Relaxed structures from a DFT study of interstitial H in amorphous In-Ga-Zn oxide (In:Ga:Zn = 10:1:1)

They can include metastable forms and reference structures, such as a clean host or a free molecule. Learned potentials proposed many of the starting structures, and made any amorphous part.

A periodic cell (Ga6In60O105Zn6), relaxed in r2SCAN:
177
Lattice="13.3139 0 0 0 13.3139 0 0 0 13.3139" pbc="T T T"
O 2.337 4.867 0.048
O 7.599 5.013 0.039
O 1.867 7.791 0.046
O 7.875 8.059 0.028
Zn 10.811 5.756 0.126
In 13.017 7.923 0.107
In 6.287 3.328 0.264
In 6.27 6.753 0.336
O 12.417 2.392 0.442
O 1.919 2.365 0.471
O 8.645 10.696 0.523
O 12.737 5.733 0.637
In 6.741 9.728 0.648
In 13 11.508 0.843
O 6.098 11.723 0.838
O 10.006 0.281 0.948
In 3.013 9.587 0.859
In 8.128 12.705 0.866
O 4.955 8.52 1.005
O 4.65 2.303 1.056
In 10.061 9.363 1.095
O 4.845 5.507 1.272
In 2.954 6.487 1.338
In 0.514 1.172 1.375
O 1.424 10.773 1.615
Ga 8.513 4.727 1.714
O 9.588 3.175 1.787
In 2.973 3.487 1.941
O 10.03 5.87 1.956
O 11.376 10.795 1.994
O 6.973 3.634 2.293
O 6.985 0.473 2.353
O 7.474 6.279 2.363
O 12.696 8.069 2.356
O 12.884 13.027 2.381
O 2.761 8.214 2.589
In 5.231 12.222 2.613
O 3.794 10.688 2.682
In 10.792 12.742 2.743
O 2.147 5.252 2.807
In 11.963 5.915 2.873
O 6.775 9.344 2.877
In 5.656 2.065 2.98
O 9.805 8.923 3.141
O 4.2 0.566 3.219
O 1.569 2.038 3.252
O 12.015 3.719 3.295
In 5.876 5.248 3.276
In 4.814 8.707 3.32
Ga 2.041 10.977 3.329
Ga 10.379 2.838 3.396
O 4.351 3.699 3.549
O 8.947 11.875 3.466
In 8.821 7.112 3.65
In 11.85 9.719 3.723
In 1.098 7.864 3.777
O 10.183 1.079 3.946
O 4.717 6.749 4.116
Ga 2.761 0.938 4.244
In 7.808 0.141 4.314
O 0.767 9.971 4.309
In 8.04 10.179 4.301
O 6.304 11.878 4.387
O 1.988 12.528 4.374
O 13.183 6.359 4.467
In 0.183 3.081 4.587
O 10.514 6.251 4.617
In 3.234 5.369 4.697
O 11.638 11.967 4.692
O 6.668 1.907 4.835
O 9.634 3.494 4.985
O 6.998 5.257 5.083
O 4.399 9.654 5.163
Zn 7.75 3.515 5.359
O 8.422 8.298 5.383
In 0.197 12.509 5.369
O 1.644 4.257 5.457
O 2.177 7.174 5.488
O 12.93 1.258 5.656
O 11.591 9.295 5.703
In 10.682 0.182 5.839
O 3.318 1.609 5.819
Ga 10.709 4.73 5.819
In 5.334 11.271 6.146
O 8.674 0.077 6.215
O 12.388 4.084 6.23
In 10.524 7.633 6.312
O 4.388 4.146 6.354
In 0.535 5.869 6.437
In 5.325 1.971 6.506
In 3.37 8.572 6.569
O 7.325 10.552 6.554
Zn 2.688 3.247 6.758
In 5.912 5.428 6.92
O 10.011 5.735 7.146
In 13.104 9.448 7.125
O 5.809 13.172 7.096
O 7.08 3.284 7.235
O 0.37 11.552 7.216
In 7.5 8.604 7.346
O 4.529 7.093 7.39
O 12.577 7.331 7.365
In 12.589 2.111 7.632
O 11.382 0.107 7.744
O 1.751 9.203 7.736
O 4.232 10.471 7.783
In 7.798 12.413 7.825
O 1.244 2.968 8.014
O 1.937 5.745 8.026
O 7.227 6.574 8.046
O 9.479 8.352 8.024
O 2.836 13.105 8.264
O 10.832 2.759 8.426
In 2.262 11.145 8.413
O 4.457 1.929 8.47
In 8.692 2.814 8.477
Ga 3.412 6.524 8.84
Zn 12.871 12.486 8.771
In 9.171 6.315 8.942
O 12.052 9.509 9.017
Zn 10.122 9.817 9.1
O 9.254 11.54 9.067
In 4.814 13.161 9.05
O 8.518 0.834 9.221
In 2.199 1.527 9.244
O 0.11 0.988 9.298
O 4.899 5.355 9.305
O 6.766 8.896 9.332
O 6.505 11.839 9.432
O 12.6 5.213 9.495
In 12.402 7.284 9.514
Zn 10.325 13.261 9.517
In 1.212 4.501 9.633
O 9.401 4.37 9.711
In 5.066 3.314 9.835
O 3.872 8.223 9.843
In 5.088 10.031 9.772
In 6.073 7.011 10.018
O 7.123 3.15 10.139
O 1.041 11.266 10.138
O 2.918 3.447 10.316
In 11.344 3.711 10.358
O 10.557 7.003 10.36
O 3.971 11.693 10.415
O 11.823 12.348 10.482
O 2.353 6.205 10.563
O 7.935 6.422 10.822
In 7.996 11.015 10.833
In 12.582 10.358 10.882
O 5.327 0.803 11.04
In 7.43 1.208 11.01
O 9.603 9.745 11.037
O 0.146 8.203 11.107
O 2.146 0.86 11.199
O 0.048 3.261 11.185
O 10.882 1.699 11.27
In 2.268 8.247 11.264
In 12.885 0.96 11.357
In 8.342 4.382 11.492
In 9.239 7.859 11.737
In 2.223 12.103 11.728
In 3.656 5.095 11.772
O 6.192 10.262 11.773
O 5.163 6.555 11.885
O 4.909 3.409 11.995
O 7.642 12.745 12.069
O 2.735 10.087 12.21
In 5.365 12.195 12.157
O 10.359 4.282 12.326
In 3.599 1.614 12.542
O 8.041 2.396 12.656
O 12.479 9.967 12.902
O 0.406 13.016 12.888
In 0.388 3.981 13.128
O 3.655 12.875 13.144
O 10.804 7.766 13.243
In 10.287 2.196 13.302
